Relaxed structures: amorphous Sn60Ga28In12 oxide

A learned potential made each cell by melting and quenching, and DFT then relaxed it at 0 K.

A cell of the glass, with its volume free (Ga10In4O63Sn21), relaxed in r2SCAN+rVV10:
98
Lattice="10.6024 0 0 0 10.6024 0 0 0 10.6024" pbc="T T T"
Sn 2.378 6.391 0.241
Sn 8.309 7.83 0.23
O 3.655 7.924 0.378
O 3.458 4.673 0.54
O 4.69 2.431 0.694
O 4.84 10.165 0.695
O 1.977 10.039 0.871
O 0.844 7.555 1.031
O 9.415 9.617 0.964
O 9.077 2.992 1.257
O 1.657 2.096 1.459
O 7.069 8.739 1.541
O 7.302 1.174 1.562
O 6.316 4.245 1.718
Sn 5.103 8.392 1.666
O 0.654 4.88 1.764
O 8.78 6.609 1.928
O 5.708 6.552 2.147
Ga 1.804 0.442 2.39
Sn 4.452 4.949 2.416
Ga 7.413 2.863 2.499
O 2.969 6.349 2.516
Sn 0.076 6.576 2.636
Ga 1.392 3.468 2.682
In 8.35 10.213 2.701
Ga 7.332 5.802 2.831
O 3.225 3.471 3.028
O 0.219 0.339 3.271
O 4.146 8.556 3.422
O 3.311 0.67 3.522
O 5.956 2.126 3.808
O 7.816 4.216 3.849
O 0.983 8.018 3.781
Ga 4.134 2.257 4.06
O 8.795 8.693 4.069
O 8.497 1.173 4.211
O 0.409 3.042 4.157
O 6.283 9.881 4.166
O 4.937 4.729 4.418
Sn 2.799 7.326 4.36
O 9.996 6.052 4.523
O 6.977 6.536 4.593
Ga 4.265 10.027 4.578
O 1.955 5.343 4.675
Ga 10.314 1.236 4.815
Sn 6.797 1.052 5.326
Sn 7.186 8.411 5.296
Sn 10.25 8.104 5.352
O 2.884 9.18 5.52
Sn 0.259 4.475 5.604
Sn 6.663 4.726 5.559
O 3.68 2.74 5.822
O 4.868 0.531 5.98
Sn 3.485 4.723 5.978
O 0.047 10.066 5.968
O 3.631 6.754 6.091
O 10.209 2.434 6.373
O 6.96 2.768 6.408
O 8.689 7.757 6.55
O 7.542 10.228 6.559
O 1.018 7.616 6.785
O 5.928 8.115 6.781
O 1.781 4.346 7.05
O 5.198 5.028 7.043
Sn 1.691 9.543 7.056
O 1.973 0.983 7.153
O 7.72 5.007 7.31
O 10.199 5.48 7.315
Sn 3.933 1.61 7.568
Ga 1.307 5.99 7.99
Sn 4.732 6.957 7.98
Sn 0.414 1.958 8.147
Ga 7.707 3.268 8.057
Sn 8.698 6.599 8.172
Sn 6.479 9.648 8.196
O 5.594 0.898 8.442
O 3.889 3.265 8.748
O 4.581 8.968 8.655
O 2.94 6.458 8.76
O 9.293 2.831 8.907
O 7.329 7.987 9.03
O 1.88 9.062 8.988
O 10.471 0.436 9.391
O 3.165 0.844 9.44
O 9.815 8.025 9.421
O 1.115 3.058 9.627
O 5.594 6.224 9.607
O 6.853 2.877 9.655
O 0.816 5.68 9.769
O 7.475 10.593 9.77
In 5.413 4.295 10.03
O 8.502 5.785 10.01
Ga 3.422 9.656 10.061
Sn 0.444 9.286 10.413
Sn 5.932 1.096 10.53
Sn 2.862 2.574 10.457
In 10.008 4.346 10.544
In 8.945 1.313 10.576

A cell of the glass, with its volume free (Ga10In4O63Sn21), relaxed in r2SCAN+rVV10:
98
Lattice="10.774 0 0 0 10.774 0 0 0 10.774" pbc="T T T"
O 4.609 2.429 0.366
Sn 5.877 0.06 0.493
O 5.941 5.19 0.811
Sn 5.389 7.185 0.844
Sn 8.816 7.325 0.883
O 0.609 9.737 1.228
O 7.607 1.11 1.344
O 2.315 1.562 1.344
O 5.638 9.007 1.39
Ga 9.165 0.01 1.526
O 3.234 4.255 1.726
O 2.102 7.055 1.796
O 8.812 9.034 2.071
O 4.944 0.65 2.199
O 7.234 7 2.239
Ga 1.252 0.436 2.303
O 10.137 6.765 2.273
Sn 3.89 2.418 2.366
Ga 7.451 2.502 2.593
O 10.262 0.904 2.684
O 4.673 6.439 2.723
O 5.736 3.19 2.84
O 8.093 4.335 2.752
In 0.747 8.312 2.83
O 10.692 3.799 2.851
Sn 6.271 5.161 2.911
Sn 2.802 5.669 3.139
O 1.951 9.956 3.428
O 6.954 10.286 3.641
Sn 9.825 5.325 3.69
Sn 7.713 8.461 3.777
Sn 5.142 0.036 4.114
O 3.872 1.569 4.22
O 1.405 1.93 4.164
O 8.231 1.919 4.152
Sn 10.264 2.341 4.16
O 1.073 6.035 4.273
O 3.268 4.17 4.454
O 8.686 6.725 4.699
O 6.193 5.13 4.948
O 4.049 9.39 4.863
O 3.559 6.727 5.137
O 0.747 8.483 5.141
O 8.875 9.617 5.053
O 6.415 7.911 5.252
Ga 2.22 9.725 5.257
O 9.765 4.023 5.37
Sn 2.672 2.347 5.633
Sn 7.92 0.588 5.682
O 5.926 0.64 5.881
O 9.94 1.295 5.993
Sn 4.387 5.03 6.002
Ga 7.282 6.361 6.043
Sn 1.682 6.868 6.122
Ga 4.683 8.103 6.086
O 2.071 0.415 6.362
O 4.287 3.149 6.594
In 9.811 8.724 6.615
O 2.76 8.49 6.861
O 7.547 2.258 7.002
O 2.54 5.346 7.148
O 1.387 2.808 7.174
Sn 9.091 3.491 7.177
O 5.482 6.343 7.153
O 0.036 7.018 7.276
O 7.826 5.078 7.452
O 8.179 7.585 7.506
Sn 0.516 0.999 7.6
O 7.957 10.345 7.582
O 5.155 9.066 7.687
In 5.591 2.031 7.776
O 10.619 9.938 8.085
O 10.446 4.513 8.234
O 3.814 1.093 8.278
Ga 1.572 4.332 8.422
O 9.724 2.017 8.543
Sn 6.91 8.76 8.483
In 3.317 9.752 8.53
Ga 6.5 5.603 8.705
O 5.47 4.138 8.984
Sn 10.091 6.335 9.026
Sn 8.358 0.697 9.229
O 1.47 0.524 9.392
O 6.539 1.369 9.593
O 2.673 3.5 9.677
O 6.419 7.188 9.727
O 1.139 5.821 9.756
O 1.962 8.63 9.751
Sn 3.056 1.502 10.145
Ga 0.399 9.701 10.072
O 9.993 8.085 10.157
O 7.348 9.758 10.155
O 8.661 5.818 10.33
O 4.074 10.486 10.44
O 9.725 0.175 10.548
O 3.864 6.404 10.474
Sn 4.304 4.369 10.627
Ga 2.135 7.06 10.675

A cell of the glass, with its volume free (Ga9In5O63Sn21), relaxed in r2SCAN+rVV10:
98
Lattice="10.7423 0 0 0 10.7423 0 0 0 10.7423" pbc="T T T"
In 4.764 9.184 0.044
Sn 5.949 6.365 0.153
O 4.045 7.139 0.245
O 7.086 2.587 0.264
O 0.084 7.11 0.638
O 2.735 9.495 0.581
O 9.892 3.936 0.697
O 7.855 5.779 0.748
O 6.223 10.572 0.651
Sn 2.066 7.34 0.878
Sn 7.968 9.605 0.945
In 0.025 1.412 0.95
O 4.387 3.542 0.963
Ga 8.035 3.987 1.024
Sn 5.34 1.7 1.11
O 6.832 7.896 1.542
O 1.746 2.914 1.596
O 9.043 0.383 1.764
O 2.18 5.528 1.807
O 5.28 5.842 2.18
Ga 8.534 6.807 2.246
O 9.174 8.562 2.201
Sn 0.472 4.342 2.279
Ga 3.82 4.71 2.282
O 3.862 0.93 2.427
O 4.7 9.061 2.498
O 1.197 0.332 2.565
O 1.652 8.236 2.73
Sn 2.838 9.828 2.68
O 6.444 1.343 2.845
O 10.225 2.542 2.771
O 7.681 3.755 2.821
O 9.954 5.785 2.981
Ga 2.452 1.992 3.073
Sn 8.408 1.801 3.22
Sn 5.708 7.49 3.34
In 10.386 9.737 3.459
O 3.469 3.556 3.644
O 7.443 6.388 3.861
In 5.529 10.694 4.114
O 1.079 4.584 4.249
O 6.756 8.932 4.337
O 8.838 0.204 4.385
O 3.528 10.228 4.616
Sn 7.616 4.519 4.761
O 4.423 7.063 4.793
O 1.892 1.93 4.892
Sn 10.662 6.081 4.913
O 9.823 7.988 4.918
O 8.1 2.602 5.071
O 0.713 10.042 5.237
Sn 2.516 3.772 5.492
Ga 8.096 8.395 5.518
O 9.206 5.16 5.838
O 6.186 0.818 5.9
Sn 2.276 0.287 6.044
Ga 8.068 0.853 5.987
O 4.32 3.905 6.125
O 1.31 6.845 6.068
Ga 0.752 8.55 6.328
O 6.703 4.786 6.514
Sn 4.085 7.906 6.523
O 8.277 9.82 6.742
O 2.535 9.074 6.878
O 5.518 9.189 7.043
O 3.549 1.351 7.108
O 1.445 4.364 7.06
O 7.652 7.371 7.061
O 9.007 1.437 7.482
Sn 5.213 0.564 7.694
O 4.007 6.3 7.679
O 1.22 0.493 7.801
Sn 5.181 4.325 7.821
In 8.191 5.502 7.802
O 10.39 8.817 7.787
O 6.034 2.482 8.233
Sn 7.205 8.92 8.262
Sn 10.138 0.041 8.443
Sn 2.276 5.508 8.449
O 6.837 0.127 8.821
O 8.79 3.795 8.931
O 9.895 6.151 8.861
O 4.037 10.01 8.953
Sn 7.804 2.038 9.109
O 3.64 4.125 9.112
O 6.35 5.277 9.226
O 1.813 7.258 9.383
Sn 2.355 0.081 9.603
Sn 10.58 7.915 9.597
Ga 10.297 4.534 9.724
O 6.184 8.034 9.722
O 8.703 8.991 9.843
O 9.363 1.1 10.003
O 1.351 4.48 9.964
O 0.515 9.893 10.008
O 1.405 1.741 10.149
O 3.951 1.429 10.368
Ga 2.82 3.051 10.494

A cell of the glass, with its volume free (Ga10In4O63Sn21), relaxed in r2SCAN+rVV10:
98
Lattice="10.5621 0 0 0 10.5621 0 0 0 10.5621" pbc="T T T"
O 3.939 3.082 0.321
O 6.632 1.313 0.492
O 1.376 6.753 0.584
Sn 3.136 1.326 0.717
Sn 3.211 5.058 0.725
Ga 3.563 8.489 0.696
O 7.946 9.501 0.886
O 9.613 1.181 1.019
Sn 0.288 2.95 0.961
O 9.098 6.484 1.025
O 0.049 9.179 1.149
O 2.606 10.008 1.185
O 5.205 9.234 1.399
Sn 7.855 4.926 1.591
O 3.773 6.916 1.63
Ga 7.848 7.853 1.664
O 1.579 4.361 1.838
O 1.522 1.7 2.041
O 9.211 3.538 1.996
Sn 7.958 1.721 2.053
O 6.562 3.374 2.138
O 6.644 6.461 2.111
Sn 0.131 7.284 2.119
O 4.289 1.454 2.503
Sn 0.829 10.422 2.541
O 3.993 4.664 2.62
Ga 5.09 10.388 2.87
O 1.498 8.461 3.036
O 6.823 0.379 3.057
O 9.013 7.896 3.147
Sn 4.924 6.378 3.335
Sn 5.036 3.113 3.543
O 9.846 0.113 3.741
O 0.311 5.955 3.731
Sn 1.941 4.731 3.931
O 8.261 2.25 4.016
O 2.074 0.12 4.217
O 4.444 9.352 4.248
O 5.774 4.777 4.443
O 0.692 3.12 4.502
O 3.152 6.605 4.464
O 3.252 3.269 4.617
O 6.022 7.341 4.658
Sn 2.536 8.738 4.683
Ga 7.197 0.927 4.858
In 9.141 9.101 4.866
O 5.567 1.858 5.098
O 7.194 9.716 5.318
Sn 2.059 1.797 5.37
Sn 9.549 2.671 5.532
O 8.86 4.609 5.538
O 0.76 8.186 5.749
In 6.972 5.813 5.813
Sn 10.224 6.08 5.789
Ga 5.632 8.855 5.758
O 1.508 5.359 6.026
O 8.627 7.241 5.957
O 0.381 1.166 6.309
O 8.086 1.548 6.386
O 3.422 8.41 6.527
O 3.281 0.764 6.579
Ga 2.712 6.626 6.738
Ga 4.947 1.56 6.823
O 9.302 9.589 6.948
O 6.122 7.704 7.214
O 5.415 10.301 7.201
O 2.135 2.978 7.277
O 4.085 5.65 7.456
O 9.914 3.129 7.585
Sn 0.435 8.94 7.711
O 6.979 5.349 7.856
O 9.758 5.894 7.996
Ga 8.302 1.014 8.098
O 4.84 2.882 8.105
O 1.554 7.27 8.145
In 8.015 8.223 8.053
Sn 3.672 9.819 8.116
Sn 0.81 1.796 8.233
Ga 3.368 4.033 8.165
O 1.731 10.256 8.438
Sn 8.574 4.275 8.646
O 7.551 2.551 8.789
Sn 5.464 6.593 8.808
O 7.478 10.144 8.858
O 9.894 0.64 9.018
O 9.828 8.354 9.29
O 3.993 8.21 9.413
O 2.257 4.855 9.469
Sn 0.571 6.048 9.472
O 4.382 0.348 9.767
O 6.717 7.814 9.85
In 5.887 3.06 10.021
O 1.528 2.061 10.086
O 10.19 4.273 10.064
O 4.854 5.227 10.09
O 7.398 4.577 10.303
Sn 6.249 9.978 10.387
Ga 9.524 9.992 10.471

A cell of the glass, with its volume free (Ga10In4O63Sn21), relaxed in r2SCAN+rVV10:
98
Lattice="10.6824 0 0 0 10.6824 0 0 0 10.6824" pbc="T T T"
O 3.181 4.149 0.114
Sn 7.396 8.541 0.099
O 3.15 9.559 0.419
O 3.359 1.351 0.485
O 5.697 9.584 0.461
O 0.998 7.621 0.559
Sn 4.69 2.894 0.735
O 9.395 2.851 0.677
O 6.576 3.867 0.675
O 8.889 7.26 0.713
Ga 7.665 2.213 0.997
O 0.562 4.941 1.031
Sn 7.63 5.583 0.987
O 0.268 0.419 1.4
O 6.348 7.065 1.354
O 8.041 10.02 1.387
In 4.405 7.974 1.488
Sn 2.185 0.202 1.634
O 5.957 1.504 1.553
Sn 2.378 4.737 1.905
Ga 10.225 3.68 2.083
O 8.831 4.974 2.441
O 2.932 6.574 2.441
O 4.077 3.77 2.452
Sn 1.114 7.605 2.639
O 8.281 1.531 2.737
O 1.338 3.151 2.697
Sn 9.625 10.373 2.688
Sn 6.536 10.643 2.744
O 2.301 9.194 2.804
O 4.936 9.486 3.039
O 10.213 8.557 3.245
O 2.824 0.913 3.466
O 0.649 5.908 3.59
O 6.609 3.971 3.76
O 8.041 9.912 3.953
O 9.865 3.396 4.053
O 10.674 0.638 4.197
In 4.818 2.984 4.189
Ga 3.479 9.821 4.205
O 6.057 1.279 4.321
O 5.277 6.895 4.269
O 8.244 6.853 4.401
Sn 1.463 2.137 4.474
Sn 7.965 2.622 4.473
Sn 9.666 5.404 4.521
Sn 6.617 5.686 5.086
O 2.766 8.331 5.248
Ga 8.246 8.555 5.206
O 3.139 2.89 5.321
Sn 3.834 6.648 5.614
O 8.067 4.389 5.749
O 4.883 4.782 5.807
O 2.149 5.671 5.928
O 3.971 10.496 5.866
O 8.19 1.326 5.967
Sn 10.075 0.606 6.141
O 6.738 9.107 6.097
O 0.563 2.252 6.237
In 5.954 0.337 6.297
O 9.557 9.273 6.396
O 10.056 5.694 6.526
O 1.247 10.377 6.811
O 5.627 2.369 6.919
O 7.32 6.697 6.876
Ga 2.886 9.317 6.922
Ga 3.94 3.404 6.973
O 4.639 7.522 7.276
Sn 1.061 6.309 7.415
Sn 8.335 5.246 7.816
Ga 6.405 8.36 7.763
O 2.086 7.908 8.034
O 2.829 2.357 8.124
O 8.733 3.256 8.12
O 9.979 0.72 8.226
O 3.471 4.758 8.183
O 5.804 10.188 8.295
Sn 9.968 9.288 8.434
Sn 1.517 0.861 8.451
O 6.42 4.648 8.512
Sn 6.769 2.682 8.556
O 10.222 7.282 8.6
O 3.161 10.291 8.592
In 4.792 6.141 8.947
O 0.918 5.162 9.041
O 8.15 9.23 9.069
Ga 2.164 3.752 9.245
O 6.451 7.367 9.365
Ga 9.618 2.264 9.512
O 5.182 2.044 9.637
O 0.809 2.369 9.636
O 0.833 9.809 9.579
Sn 4.638 0.039 9.871
O 7.829 1.571 9.883
O 8.753 5.242 9.875
Ga 2.213 8.423 9.908
O 3.632 7.167 10.334
Sn 10.43 6.277 10.401
